Relaxed point defects in RbSiGe2P3 (Pmc21)

Each is one defect in a periodic cell, named by the atoms that it adds and removes. Nearby atoms may have rearranged, and its site needn't be the most stable one. Unless it was free, the lattice is the bulk crystal's, which may come from another functional.

One interstitial Ge atom (Ge17P24Rb8Si8, charge -4), loosely relaxed in r2SCAN:
57
Lattice="7.2439 9.5662 0 7.2439 -9.5662 0 7.2439 0 -10.6442" pbc="T T T"
Si 18.106 -1.45 -10.462
Si 10.878 -1.462 -10.437
Si 14.488 -1.395 -10.449
Si 14.516 8.101 -10.405
Rb 12.645 -6.088 -9.594
P 10.835 0.515 -9.384
P 14.498 0.581 -9.388
Rb 12.638 3.509 -9.357
Rb 16.171 -6.075 -9.31
P 18.18 0.445 -9.313
Rb 16.353 3.493 -9.329
P 7.176 0.408 -9.217
P 18.063 -3.219 -9.127
P 14.493 -3.149 -9.054
P 14.532 6.315 -9.095
P 10.885 -3.206 -9.045
Ge 16.301 -0.101 -8.003
Ge 9.073 -0.152 -7.944
Ge 12.676 -0.15 -7.882
Ge 12.665 6.773 -7.676
Ge 12.614 9.341 -7.71
Ge 9.072 -2.703 -7.585
Ge 16.311 -2.648 -7.582
Ge 12.723 -3.031 -7.403
Ge 13.863 -5.164 -6.486
P 9.128 1.744 -6.46
P 16.345 1.724 -6.453
P 12.815 -7.25 -6.421
P 12.714 1.849 -6.44
Si 10.965 -7.987 -5.14
Si 10.922 1.47 -5.132
Si 14.522 1.483 -5.149
Si 7.273 1.722 -5.122
Rb 9.046 -3.513 -4.179
Rb 8.989 6 -4.241
Rb 12.643 6.063 -4.218
P 14.522 -0.483 -4.051
P 3.64 -0.415 -4.081
P 7.244 -0.367 -4.117
P 10.902 -0.492 -4.043
Rb 12.601 -3.529 -3.88
P 14.532 3.149 -3.662
P 10.852 3.114 -3.612
P 10.834 -6.408 -3.535
P 7.319 3.177 -3.403
Ge 5.445 0.123 -2.662
Ge 9.063 0.112 -2.652
Ge 9.086 -9.456 -2.615
Ge 12.716 0.105 -2.64
Ge 12.714 2.615 -2.22
Ge 9.026 -6.957 -2.086
Ge 5.417 2.579 -2.064
Ge 9.141 2.545 -2.005
P 5.45 -1.712 -1.159
P 9.018 -1.743 -1.17
P 12.706 -1.697 -1.113
P 9.082 7.79 -1.135

One interstitial Ge atom (Ge17P24Rb8Si8, charge +1, atomic moments summing to 0.5 μB), loosely relaxed in r2SCAN:
57
Lattice="7.2439 9.5662 0 7.2439 -9.5662 0 7.2439 0 -10.6442" pbc="T T T"
Si 14.489 -1.376 -10.53
Si 10.874 -1.408 -10.416
Si 18.101 -1.407 -10.413
Si 14.488 8.194 -10.395
P 14.489 0.666 -9.548
Rb 12.659 3.697 -9.474
Rb 16.315 3.698 -9.477
Rb 12.686 -5.901 -9.413
Rb 16.285 -5.9 -9.417
P 7.246 0.616 -9.374
P 10.827 0.621 -9.447
P 18.148 0.621 -9.444
P 14.487 -2.984 -8.996
P 10.861 -3.019 -8.858
P 18.116 -3.018 -8.856
P 14.487 6.552 -8.9
Ge 12.695 0.122 -8.104
Ge 16.281 0.117 -8.102
Ge 9.06 -0.012 -7.987
Ge 12.676 9.559 -7.988
Ge 12.741 -2.268 -7.553
Ge 16.232 -2.272 -7.549
Ge 9.036 -2.466 -7.413
Ge 12.697 7.106 -7.412
P 12.673 1.813 -6.468
P 16.303 1.811 -6.468
P 12.675 -7.807 -6.429
P 9.058 1.757 -6.429
Ge 14.483 -2.506 -5.707
Si 14.488 1.468 -5.151
Si 10.855 -8.208 -5.135
Si 7.244 1.37 -5.106
Si 10.878 1.359 -5.135
Rb 9.054 -3.707 -4.185
Rb 12.684 5.86 -4.181
P 3.592 -0.655 -4.118
P 10.895 -0.655 -4.118
P 7.245 -0.646 -4.101
P 14.488 -0.535 -4.107
P 10.84 -6.622 -3.583
P 10.893 2.945 -3.582
P 7.245 2.963 -3.555
P 14.49 3.025 -3.572
Rb 9.238 5.705 -3.56
Rb 12.496 -3.864 -3.548
Ge 5.411 -0.052 -2.715
Ge 1.837 -0.02 -2.661
Ge 9.078 -0.048 -2.714
Ge 12.652 -0.019 -2.663
Ge 9.05 -7.122 -2.101
Ge 5.418 2.385 -2.115
Ge 9.072 2.388 -2.115
Ge 12.685 2.446 -2.102
P 5.41 -1.815 -1.142
P 9.08 -1.814 -1.142
P 12.687 -1.757 -1.06
P 9.044 7.806 -1.062

One interstitial Ge atom (Ge17P24Rb8Si8, charge +3, atomic moments summing to 0.5 μB), relaxed in r2SCAN:
57
Lattice="7.2439 9.5662 0 7.2439 -9.5662 0 7.2439 0 -10.6442" pbc="T T T"
Si 14.455 -1.414 -10.499
Si 18.145 -1.413 -10.5
Si 10.88 -1.4 -10.381
Si 14.479 8.167 -10.381
P 14.357 0.666 -9.607
P 18.245 0.666 -9.608
Rb 12.699 -5.877 -9.518
Rb 12.655 3.689 -9.519
Rb 16.3 -5.911 -9.374
P 7.259 0.615 -9.391
P 10.859 0.615 -9.392
Rb 16.3 3.745 -9.441
P 14.407 -3.024 -8.938
P 18.191 -3.023 -8.938
P 10.88 -3.008 -8.841
P 14.474 6.558 -8.842
Ge 16.301 0.155 -8.477
Ge 12.679 -9.531 -8.012
Ge 9.06 -0.023 -7.978
Ge 12.679 0.036 -8.011
Ge 16.299 -2.227 -7.908
Ge 9.055 -2.468 -7.376
Ge 12.676 -2.406 -7.389
Ge 12.679 7.16 -7.389
P 12.695 -7.746 -6.452
P 12.663 1.822 -6.452
P 9.057 1.772 -6.439
P 16.3 1.197 -6.332
Ge 16.299 -1.109 -5.612
Si 10.984 -8.143 -5.057
Si 7.257 1.402 -5.121
Si 10.857 1.402 -5.121
Si 14.373 1.425 -5.057
Rb 12.664 -3.694 -4.174
Rb 12.691 5.87 -4.173
Rb 9.054 -3.625 -4.067
P 7.253 -0.61 -4.097
P 10.859 -0.609 -4.095
P 3.626 -0.559 -3.981
P 14.486 -0.558 -3.981
P 10.836 -6.513 -3.586
P 7.238 2.998 -3.573
P 10.875 2.997 -3.573
P 14.517 3.055 -3.586
Rb 9.054 5.743 -3.618
Ge 9.055 0.001 -2.687
Ge 5.533 -0.03 -2.614
Ge 12.58 -0.027 -2.613
Ge 1.813 0.076 -2.526
Ge 9.054 -7.013 -2.075
Ge 9.056 2.439 -2.096
Ge 5.416 2.456 -2.149
Ge 12.696 2.458 -2.146
P 5.402 -1.838 -1.128
P 9.056 -1.781 -1.13
P 12.712 -1.835 -1.128
P 9.057 7.817 -1.035

One interstitial Ge atom (Ge17P24Rb8Si8, charge -1, atomic moments summing to 0.5 μB), loosely relaxed in r2SCAN:
57
Lattice="7.2439 9.5662 0 7.2439 -9.5662 0 7.2439 0 -10.6442" pbc="T T T"
Si 10.853 -1.432 -10.457
Si 14.468 -1.42 -10.465
Si 18.094 -1.447 -10.452
Si 14.469 8.123 -10.434
Rb 16.325 -5.886 -9.806
Rb 16.323 3.59 -9.472
P 18.095 0.547 -9.419
P 7.217 0.558 -9.42
P 10.852 0.561 -9.42
P 14.463 0.57 -9.426
Rb 12.663 3.599 -9.395
Rb 12.745 -5.968 -9.285
P 14.481 -3.081 -8.981
P 10.85 -3.07 -8.949
P 18.104 -3.094 -8.947
P 14.489 6.487 -8.921
Ge 12.663 -0.071 -8.023
Ge 16.27 -0.096 -8.011
Ge 9.031 -0.036 -8.022
Ge 12.652 9.492 -8.012
Ge 16.283 -2.621 -7.455
Ge 9.061 -2.517 -7.457
Ge 12.68 -2.547 -7.498
Ge 12.664 7.021 -7.472
Ge 8.281 3.964 -6.594
P 12.606 -7.854 -6.477
P 12.669 1.715 -6.477
P 16.261 1.715 -6.474
P 9.018 1.742 -6.412
Si 10.814 -8.234 -5.165
Si 14.46 1.376 -5.157
Si 7.174 1.415 -5.15
Si 10.883 1.395 -5.125
Rb 12.701 -3.678 -4.223
Rb 12.646 5.911 -4.173
Rb 9.043 -3.642 -4.106
P 3.594 -0.622 -4.063
P 7.197 -0.571 -4.07
P 10.853 -0.587 -4.059
P 14.45 -0.599 -4.081
Rb 9.079 5.95 -3.956
P 10.848 -6.56 -3.687
P 14.442 3.028 -3.665
P 10.857 3.041 -3.625
P 7.207 3.05 -3.642
Ge 5.386 0.038 -2.656
Ge 9.025 0.04 -2.686
Ge 16.267 0.015 -2.684
Ge 12.662 0.025 -2.647
Ge 9.031 -7.071 -2.241
Ge 5.371 2.513 -2.151
Ge 9.025 2.52 -2.173
Ge 12.668 2.513 -2.135
P 9.037 -1.763 -1.151
P 5.415 -1.788 -1.144
P 12.668 -1.808 -1.135
P 9.03 7.803 -1.124

One interstitial Si atom (Ge16P24Rb8Si9, charge +2), loosely relaxed in r2SCAN:
57
Lattice="7.2439 9.5662 0 7.2439 -9.5662 0 7.2439 0 -10.6442" pbc="T T T"
Si 10.866 -1.409 -10.467
Si 14.51 -1.409 -10.464
Si 18.101 -1.417 -10.539
Si 14.516 8.145 -10.532
Rb 16.311 -5.926 -9.51
P 7.284 0.602 -9.522
P 18.084 0.608 -9.537
Rb 12.689 3.632 -9.474
Rb 16.314 3.64 -9.536
Rb 12.692 -5.883 -9.438
P 10.871 0.585 -9.441
P 14.504 0.587 -9.439
P 18.054 -3.051 -9.023
P 14.572 6.509 -9.02
P 10.865 -3.032 -8.94
P 14.516 -3.033 -8.938
Si 19.925 0.034 -8.39
Ge 9.064 -0.027 -8.035
Ge 12.687 -0.034 -8.034
Ge 16.316 -0.019 -8.036
Ge 12.69 7.205 -7.851
Ge 9.068 -2.491 -7.464
Ge 12.691 -2.496 -7.478
Ge 16.316 -2.484 -7.467
P 12.678 -8.145 -6.489
P 9.083 1.78 -6.511
P 12.682 1.771 -6.503
P 16.279 1.791 -6.512
Ge 5.421 -1.015 -5.677
Si 7.333 1.404 -5.153
Si 10.887 1.417 -5.171
Si 14.477 1.422 -5.17
Si 10.777 -8.154 -5.147
Rb 9.079 -3.648 -4.167
Rb 9.027 5.921 -4.168
Rb 12.677 -3.599 -4.148
P 7.284 -0.58 -4.064
P 10.872 -0.565 -4.109
P 14.494 -0.56 -4.106
P 3.582 -0.571 -4.049
Rb 12.674 5.794 -3.873
P 10.897 -6.507 -3.676
P 10.866 3.047 -3.656
P 14.488 3.05 -3.651
P 7.216 3.055 -3.687
Ge 9.145 0.068 -2.655
Ge 12.683 0.052 -2.71
Ge 5.44 0.052 -2.632
Ge 16.211 0.08 -2.643
Ge 9.065 -7.003 -2.194
Ge 5.439 2.543 -2.181
Ge 9.043 2.549 -2.207
Ge 12.675 2.515 -2.161
P 9.048 -1.769 -1.197
P 12.688 -1.767 -1.188
P 9.079 7.8 -1.198
P 5.444 -1.768 -1.126

One interstitial Si atom (Ge16P24Rb8Si9, charge +4), relaxed in r2SCAN:
57
Lattice="7.2439 9.5662 0 7.2439 -9.5662 0 7.2439 0 -10.6442" pbc="T T T"
Si 14.464 -1.414 -10.467
Si 18.137 -1.414 -10.466
Si 10.875 -1.404 -10.381
Si 14.484 8.163 -10.38
Rb 12.734 -5.808 -9.638
P 14.341 0.701 -9.644
P 18.258 0.701 -9.639
Rb 12.623 3.761 -9.64
Rb 16.299 3.807 -9.5
P 7.269 0.632 -9.421
P 10.848 0.632 -9.424
Rb 16.301 -5.87 -9.268
P 10.892 -2.991 -8.82
P 14.432 -2.965 -8.821
P 18.166 -2.964 -8.821
P 14.465 6.575 -8.819
Ge 16.298 0.253 -8.51
Ge 12.689 -9.481 -8.03
Ge 9.06 -0.007 -7.993
Ge 12.671 0.085 -8.032
Ge 16.299 -2.075 -7.796
Ge 9.057 -2.447 -7.368
Ge 12.65 -2.333 -7.344
Ge 12.705 7.233 -7.345
P 12.717 -7.701 -6.454
P 12.641 1.862 -6.453
P 9.057 1.766 -6.42
P 16.3 1.205 -6.323
Si 16.301 -0.941 -5.602
Si 11.003 -8.072 -5.063
Si 7.257 1.374 -5.116
Si 10.856 1.373 -5.116
Si 14.354 1.493 -5.062
Rb 12.679 -3.755 -4.202
Rb 12.675 5.81 -4.202
Rb 9.054 -3.651 -4.065
P 7.267 -0.673 -4.135
P 10.846 -0.674 -4.135
P 3.55 -0.533 -4.059
P 14.566 -0.533 -4.058
Rb 9.054 5.692 -3.703
P 10.837 -6.509 -3.534
P 7.231 2.939 -3.539
P 10.879 2.939 -3.54
P 14.515 3.057 -3.534
Ge 5.529 -0.175 -2.664
Ge 12.584 -0.176 -2.663
Ge 9.056 -0.067 -2.689
Ge 1.814 0.077 -2.502
Ge 5.401 2.309 -2.17
Ge 12.708 2.309 -2.17
Ge 9.055 2.361 -2.076
Ge 9.054 -7.02 -2.023
P 5.41 -1.914 -1.097
P 12.704 -1.914 -1.095
P 9.057 -1.823 -1.098
P 9.057 7.783 -1.054

One interstitial Si atom (Ge16P24Rb8Si9, charge -2), loosely relaxed in r2SCAN:
57
Lattice="7.2439 9.5662 0 7.2439 -9.5662 0 7.2439 0 -10.6442" pbc="T T T"
Si 14.485 7.878 -10.476
Si 10.865 -1.45 -10.427
Si 18.105 -1.453 -10.43
Si 14.488 -1.405 -10.427
Rb 12.647 3.552 -9.505
Rb 16.354 3.554 -9.515
Si 7.237 0.337 -9.444
P 10.871 0.524 -9.354
P 18.102 0.52 -9.353
P 14.489 0.564 -9.354
Rb 12.558 -5.891 -9.054
Rb 9.204 3.671 -9.075
P 10.88 -3.082 -8.92
P 14.486 -3.057 -8.935
P 18.101 -3.082 -8.919
P 14.489 6.318 -8.885
Ge 9.057 -0.125 -7.983
Ge 12.667 9.435 -7.978
Ge 12.688 -0.058 -7.949
Ge 16.287 -0.059 -7.948
Ge 16.286 -2.539 -7.454
Ge 9.08 -2.593 -7.433
Ge 12.689 -2.538 -7.449
Ge 12.654 6.966 -7.425
P 12.667 -7.939 -6.437
P 9.061 1.634 -6.443
P 12.687 1.748 -6.405
P 16.282 1.747 -6.404
Si 10.875 -8.151 -5.102
Si 7.244 1.365 -5.131
Si 10.851 1.426 -5.1
Si 14.484 1.462 -5.003
Rb 12.683 -3.603 -4.141
Rb 9.045 5.962 -4.143
Rb 9.051 -3.65 -4.039
P 3.618 -0.561 -4.031
P 7.243 -0.58 -4.018
P 10.868 -0.557 -4.036
P 14.486 -0.525 -3.959
Rb 12.679 5.911 -4.018
P 10.897 -6.464 -3.721
P 7.241 3.062 -3.693
P 10.834 3.107 -3.72
P 14.489 3.049 -3.41
Ge 1.83 0.068 -2.561
Ge 5.422 0.081 -2.647
Ge 9.066 0.083 -2.649
Ge 12.654 0.065 -2.563
Ge 5.421 2.597 -2.227
Ge 9.066 2.599 -2.23
Ge 9.122 -7.052 -1.93
Ge 12.635 2.501 -1.896
P 12.622 -1.866 -1.159
P 9.106 7.705 -1.159
P 5.442 -1.729 -1.113
P 9.041 -1.73 -1.118
P 7.25 -7.617 -0.191

One interstitial Si atom (Ge16P24Rb8Si9, charge -4), loosely relaxed in r2SCAN:
57
Lattice="7.2439 9.5662 0 7.2439 -9.5662 0 7.2439 0 -10.6442" pbc="T T T"
Si 10.812 -1.492 -10.367
Si 14.483 -1.386 -10.332
Si 18.101 -1.39 -10.294
Si 14.523 8.061 -10.338
Rb 16.281 -6.089 -9.621
Rb 16.284 3.799 -9.63
Rb 12.677 -5.952 -9.362
P 14.388 0.654 -9.381
Rb 12.638 3.623 -9.36
P 7.282 0.486 -9.294
P 10.825 0.493 -9.294
P 18.183 0.645 -9.325
P 14.453 -3.112 -8.924
P 18.117 -3.099 -8.868
P 10.863 -3.081 -8.797
P 14.466 6.478 -8.766
Ge 16.267 0.47 -7.986
Ge 9.049 -0.104 -7.877
Ge 5.438 -0.039 -7.897
Ge 12.672 -0.047 -7.928
Ge 16.258 -3.38 -7.368
Ge 12.723 -2.532 -7.376
Ge 9.055 -2.562 -7.318
Ge 12.615 7.046 -7.328
P 12.816 -7.731 -6.487
P 12.585 1.795 -6.465
P 16.283 2.302 -6.51
Si 16.226 -1.192 -6.353
P 9.062 1.701 -6.365
Si 10.867 -8.027 -5.34
Si 14.514 1.53 -5.267
Si 7.252 1.414 -5.063
Si 10.88 1.402 -5.063
P 10.754 8.882 -5.022
P 14.667 -0.652 -4.727
Rb 9.06 -3.61 -3.977
Rb 5.421 -3.488 -3.923
Rb 12.71 -3.495 -3.942
P 7.167 -0.489 -3.885
P 10.938 -0.504 -3.882
Rb 9.077 5.894 -3.915
P 10.912 -6.523 -3.679
P 14.46 3.039 -3.622
P 7.25 3.113 -3.598
P 10.892 3.11 -3.607
Ge 9.262 9.342 -3.089
Ge 5.201 0.124 -2.587
Ge 9.061 0.116 -2.584
Ge 12.873 0.088 -2.558
Ge 9.086 -7.331 -2.338
Ge 5.459 2.617 -2.101
Ge 9.073 2.604 -2.145
Ge 12.647 2.598 -2.076
P 5.443 -1.673 -0.999
P 9.059 -1.679 -1.012
P 12.642 -1.706 -0.959
P 9.034 7.667 -1.016

One interstitial Si atom (Ge16P24Rb8Si9, charge +3, atomic moments summing to 0.5 μB), relaxed in r2SCAN:
57
Lattice="7.2439 9.5662 0 7.2439 -9.5662 0 7.2439 0 -10.6442" pbc="T T T"
Si 18.097 -1.412 -10.536
Si 14.512 8.155 -10.536
Si 10.858 -1.397 -10.448
Si 14.508 -1.398 -10.446
Rb 16.324 -5.893 -9.587
P 18.048 0.65 -9.593
P 7.318 0.65 -9.591
Rb 16.289 3.674 -9.584
Rb 12.684 -5.82 -9.498
P 10.876 0.611 -9.451
P 14.492 0.611 -9.451
Rb 12.685 3.655 -9.431
P 18.039 -3.028 -8.98
P 14.573 6.539 -8.98
P 10.852 -3.007 -8.908
P 14.515 -3.008 -8.906
Si 19.927 0.155 -8.487
Ge 9.06 0.024 -8.053
Ge 16.308 0.024 -8.053
Ge 12.684 -0.021 -8.039
Ge 12.684 7.381 -7.978
Ge 12.683 -2.472 -7.45
Ge 9.068 -2.421 -7.433
Ge 16.301 -2.421 -7.433
P 9.086 1.813 -6.505
P 12.682 1.77 -6.495
P 16.279 1.813 -6.504
P 5.441 1.225 -6.442
Ge 5.443 -1.088 -5.688
Si 10.889 1.403 -5.172
Si 14.476 1.402 -5.171
Si 10.759 -8.142 -5.129
Si 7.364 1.426 -5.127
Rb 9.076 -3.682 -4.189
Rb 9.041 5.886 -4.191
Rb 12.68 -3.613 -4.141
P 3.629 -0.56 -4.055
P 7.252 -0.559 -4.053
P 10.882 -0.604 -4.139
P 14.484 -0.604 -4.139
P 10.909 -6.508 -3.661
Rb 5.438 -3.816 -3.747
P 7.214 3.06 -3.658
P 10.867 3.007 -3.633
P 14.497 3.006 -3.632
Ge 9.156 -0.016 -2.671
Ge 12.682 0.01 -2.725
Ge 16.212 -0.017 -2.672
Ge 5.44 0.077 -2.597
Ge 9.086 -7.099 -2.222
Ge 9.037 2.47 -2.218
Ge 12.682 2.455 -2.149
Ge 5.439 2.558 -2.142
P 9.044 -1.815 -1.177
P 12.683 -1.788 -1.18
P 9.078 7.751 -1.176
P 5.439 -1.751 -1.105

One interstitial Si atom (Ge16P24Rb8Si9, charge +1, atomic moments summing to 0.4 μB), loosely relaxed in r2SCAN:
57
Lattice="7.2439 9.5662 0 7.2439 -9.5662 0 7.2439 0 -10.6442" pbc="T T T"
Si 10.886 -1.407 -10.466
Si 14.534 -1.417 -10.458
Si 18.125 -1.418 -10.545
Si 14.511 8.145 -10.528
Rb 12.731 -5.905 -9.508
P 18.139 0.56 -9.46
Rb 12.717 3.573 -9.507
Rb 16.368 3.573 -9.508
Rb 16.324 -5.967 -9.435
P 7.261 0.553 -9.441
P 10.88 0.564 -9.41
P 14.529 0.56 -9.407
P 18.092 -3.086 -9.072
P 14.618 6.444 -9.107
P 10.906 -3.06 -8.974
P 14.539 -3.054 -8.943
Si 19.926 0.014 -8.206
Ge 9.067 -0.076 -8.012
Ge 12.706 -0.062 -8.015
Ge 16.35 -0.058 -7.999
Ge 12.75 7.001 -7.819
Ge 9.087 -2.56 -7.516
Ge 12.713 -2.533 -7.483
Ge 16.379 -2.523 -7.483
P 12.671 -7.919 -6.525
P 9.064 1.735 -6.502
P 12.683 1.751 -6.498
P 16.299 1.766 -6.497
Ge 5.026 -1.105 -5.913
Si 7.266 1.403 -5.177
Si 10.875 1.414 -5.171
Si 14.488 1.433 -5.164
Si 10.823 -8.121 -5.14
Rb 9.061 -3.594 -4.185
Rb 12.684 -3.589 -4.153
P 7.19 -0.586 -4.137
P 10.86 -0.557 -4.106
P 14.505 -0.523 -4.071
Rb 9.038 5.971 -4.132
P 3.545 -0.486 -3.939
Rb 12.678 5.859 -3.89
P 10.883 -6.464 -3.662
P 7.236 3.071 -3.705
P 10.852 3.067 -3.678
P 14.483 3.092 -3.673
Ge 9.056 0.069 -2.713
Ge 12.667 0.072 -2.712
Ge 8.964 -9.392 -2.583
Ge 5.447 0.091 -2.635
Ge 9.039 -6.905 -2.171
Ge 9.044 2.546 -2.212
Ge 12.664 2.543 -2.201
Ge 5.459 2.585 -2.195
P 12.697 -1.752 -1.205
P 9.064 -1.741 -1.201
P 9.081 7.859 -1.183
P 5.466 -1.728 -1.127

One interstitial Si atom (Ge16P24Rb8Si9, charge -1, atomic moments summing to 0.5 μB), relaxed in r2SCAN:
57
Lattice="7.2439 9.5662 0 7.2439 -9.5662 0 7.2439 0 -10.6442" pbc="T T T"
Si 14.488 7.914 -10.483
Si 10.867 -1.434 -10.431
Si 14.488 -1.406 -10.417
Si 18.11 -1.435 -10.433
Si 7.24 0.388 -9.459
Rb 12.654 3.599 -9.484
Rb 16.32 3.597 -9.485
P 10.889 0.56 -9.38
P 14.488 0.578 -9.362
P 18.088 0.557 -9.379
Rb 12.534 -5.833 -9.053
Rb 9.193 3.733 -9.068
P 10.859 -3.035 -8.893
P 14.487 -3.029 -8.894
P 18.117 -3.036 -8.894
P 14.489 6.383 -8.871
Ge 9.076 -0.048 -7.998
Ge 12.686 -0.035 -7.958
Ge 16.29 -0.037 -7.959
Ge 12.654 9.513 -7.993
Ge 9.061 -2.511 -7.417
Ge 12.675 -2.501 -7.423
Ge 16.301 -2.502 -7.425
Ge 12.671 7.049 -7.417
P 12.674 -7.882 -6.419
P 9.062 1.689 -6.42
P 12.679 1.759 -6.4
P 16.298 1.757 -6.4
Si 10.879 -8.161 -5.084
Si 7.246 1.362 -5.114
Si 10.856 1.404 -5.083
Si 14.489 1.421 -5.042
Rb 9.048 -3.67 -4.055
Rb 12.678 -3.656 -4.133
P 3.637 -0.595 -4.058
P 10.85 -0.598 -4.061
Rb 9.056 5.911 -4.131
Rb 12.681 5.897 -4.055
P 7.246 -0.603 -4.033
P 14.493 -0.595 -4.043
P 10.896 -6.51 -3.63
P 7.245 3.035 -3.646
P 10.84 3.054 -3.624
P 14.489 3.007 -3.453
Ge 1.826 -0.017 -2.628
Ge 5.431 0.038 -2.648
Ge 9.059 0.037 -2.646
Ge 12.665 -0.03 -2.635
Ge 5.443 2.53 -2.167
Ge 9.045 2.531 -2.167
Ge 9.09 -7.154 -1.989
Ge 12.65 2.394 -1.993
P 12.63 -1.887 -1.157
P 9.103 7.685 -1.156
P 5.444 -1.76 -1.106
P 9.044 -1.762 -1.106
P 7.235 -7.528 -0.229

One interstitial P atom (Ge16P25Rb8Si8, charge +1), loosely relaxed in r2SCAN:
57
Lattice="7.2439 9.5662 0 7.2439 -9.5662 0 7.2439 0 -10.6442" pbc="T T T"
Si 10.888 -1.468 -10.397
Si 18.085 -1.466 -10.399
Si 14.488 8.08 -10.357
P 14.487 -3.046 -9.546
Rb 12.642 3.584 -9.488
Rb 16.326 3.584 -9.494
P 14.485 0.638 -9.431
Rb 12.727 -6.028 -9.307
Rb 16.238 -6.027 -9.308
P 7.243 0.487 -9.307
P 10.875 0.489 -9.31
P 18.097 0.486 -9.305
P 10.895 -3.16 -8.883
P 18.075 -3.158 -8.887
P 14.484 6.433 -8.848
Ge 12.741 -0.045 -7.976
Ge 16.228 -0.046 -7.974
Ge 12.952 -2.564 -7.861
Ge 16.02 -2.565 -7.861
Ge 9.064 -0.123 -7.905
Ge 12.668 9.441 -7.904
Ge 9.071 -2.592 -7.373
Ge 12.652 6.972 -7.373
P 14.484 -3.816 -6.565
P 12.655 -7.859 -6.429
P 9.079 1.709 -6.428
P 12.727 1.72 -6.43
P 16.246 1.72 -6.428
Si 10.831 -8.17 -5.119
Si 7.245 1.419 -5.114
Si 10.902 1.396 -5.117
Si 14.486 1.38 -5.032
P 3.57 -0.583 -4.091
P 7.247 -0.57 -4.085
P 10.919 -0.584 -4.089
Rb 9.032 -3.656 -4.044
P 14.488 -0.596 -3.959
Rb 12.707 5.912 -4.042
Rb 12.616 -3.631 -3.912
Rb 9.125 5.937 -3.921
P 10.831 -6.521 -3.623
P 10.905 3.047 -3.623
P 7.246 3.065 -3.628
P 14.491 3.025 -3.528
Ge 5.386 0.082 -2.748
Ge 9.105 0.084 -2.745
Ge 1.826 0.035 -2.586
Ge 12.663 0.034 -2.583
Ge 5.424 2.524 -2.177
Ge 9.069 2.527 -2.177
Ge 9.083 -7.041 -2.071
Ge 12.655 2.523 -2.073
P 5.387 -1.681 -1.215
P 9.098 -1.683 -1.216
P 12.67 -1.8 -1.046
P 9.061 7.768 -1.048
Si 7.244 -1.211 -0.064

One interstitial P atom (Ge16P25Rb8Si8, charge +3), relaxed in r2SCAN:
57
Lattice="7.2439 9.5662 0 7.2439 -9.5662 0 7.2439 0 -10.6442" pbc="T T T"
Si 14.488 -1.309 -10.574
Si 10.892 -1.431 -10.351
Si 14.489 8.143 -10.362
Si 18.084 -1.432 -10.349
P 14.49 0.781 -9.646
Rb 12.633 3.842 -9.575
Rb 16.341 3.842 -9.577
P 10.799 0.648 -9.485
P 18.178 0.647 -9.483
Rb 12.69 -5.898 -9.441
Rb 16.284 -5.898 -9.441
P 7.244 0.615 -9.414
P 14.488 -2.923 -9.006
P 14.487 6.57 -8.785
P 10.92 -2.963 -8.635
P 18.056 -2.965 -8.635
Ge 12.699 0.353 -8.176
Ge 16.278 0.351 -8.174
Ge 12.69 -9.52 -7.981
Ge 9.043 0.049 -7.983
Ge 12.856 -1.995 -7.636
Ge 16.121 -1.998 -7.635
Ge 9.009 -2.358 -7.285
Ge 12.721 7.206 -7.283
P 12.656 1.92 -6.452
P 16.321 1.919 -6.45
P 12.686 -7.767 -6.408
P 9.048 1.799 -6.407
P 14.488 -2.259 -5.79
Si 14.488 1.491 -5.19
Si 10.868 -8.221 -5.13
Si 7.245 1.345 -5.086
Si 10.866 1.345 -5.131
P 3.62 -0.732 -4.205
P 10.869 -0.733 -4.207
P 14.488 -0.594 -4.248
Rb 9.027 -3.8 -4.121
P 7.243 -0.706 -4.127
Rb 12.704 5.767 -4.117
Rb 12.555 -3.941 -3.742
Rb 9.179 5.626 -3.746
P 10.824 -6.698 -3.52
P 7.244 2.889 -3.488
P 10.909 2.868 -3.521
P 14.488 2.912 -3.51
Ge 12.607 -0.2 -2.712
Ge 5.407 -0.123 -2.745
Ge 9.082 -0.124 -2.748
Ge 9.125 9.367 -2.711
Ge 9.043 -7.313 -2.075
Ge 5.404 2.29 -2.071
Ge 9.086 2.289 -2.073
Ge 12.69 2.25 -2.076
P 5.404 -1.851 -1.114
P 9.085 -1.85 -1.114
P 12.667 -1.907 -1.01
P 9.066 7.658 -1.012

One interstitial P atom (Ge16P25Rb8Si8, charge -1), loosely relaxed in r2SCAN:
57
Lattice="7.2439 9.5662 0 7.2439 -9.5662 0 7.2439 0 -10.6442" pbc="T T T"
Si 10.889 -1.469 -10.503
Si 14.498 -1.421 -10.491
Si 18.11 -1.411 -10.465
Si 14.489 8.113 -10.431
Rb 16.426 -5.878 -9.734
P 10.895 0.53 -9.477
P 7.263 0.545 -9.396
P 14.489 0.57 -9.441
P 18.138 0.571 -9.41
Rb 16.387 3.601 -9.431
Rb 12.844 -5.983 -9.328
Rb 12.718 3.621 -9.33
P 10.901 -3.103 -8.991
P 14.529 -3.063 -8.995
P 18.13 -3.045 -8.945
P 14.496 6.481 -8.921
Ge 9.104 -0.118 -8.086
Ge 12.685 -0.081 -8.042
Ge 5.44 -0.025 -7.956
Ge 16.301 -0.049 -8.027
Ge 9.111 -2.561 -7.495
Ge 12.713 -2.56 -7.522
Ge 16.307 -2.523 -7.485
Ge 12.685 7.048 -7.452
P 8.182 3.394 -6.628
P 12.509 -7.768 -6.455
P 12.684 1.709 -6.485
P 16.249 1.728 -6.458
P 9.103 1.482 -6.376
Si 14.455 1.365 -5.156
Si 7.173 1.828 -5.193
Si 10.777 -8.212 -5.122
Si 10.944 1.381 -5.108
Rb 12.59 -3.663 -4.166
P 7.157 -0.369 -4.18
Rb 8.972 5.853 -4.197
Rb 8.947 -3.599 -4.136
P 3.558 -0.618 -4.058
P 10.843 -0.592 -4.059
P 14.432 -0.607 -4.078
Rb 12.6 5.953 -4.127
P 14.411 3.03 -3.676
P 10.792 -6.559 -3.606
P 10.825 3.045 -3.632
P 7.1 3.124 -3.352
Ge 5.392 0.03 -2.692
Ge 16.242 -0.004 -2.67
Ge 8.978 0.062 -2.735
Ge 12.651 0.029 -2.65
Ge 8.951 -7.08 -2.197
Ge 9.036 2.5 -2.103
Ge 12.634 2.524 -2.149
Ge 5.253 2.451 -1.997
P 5.458 -1.796 -1.187
P 9.056 -1.743 -1.181
P 12.681 -1.784 -1.131
P 9.035 7.757 -1.144
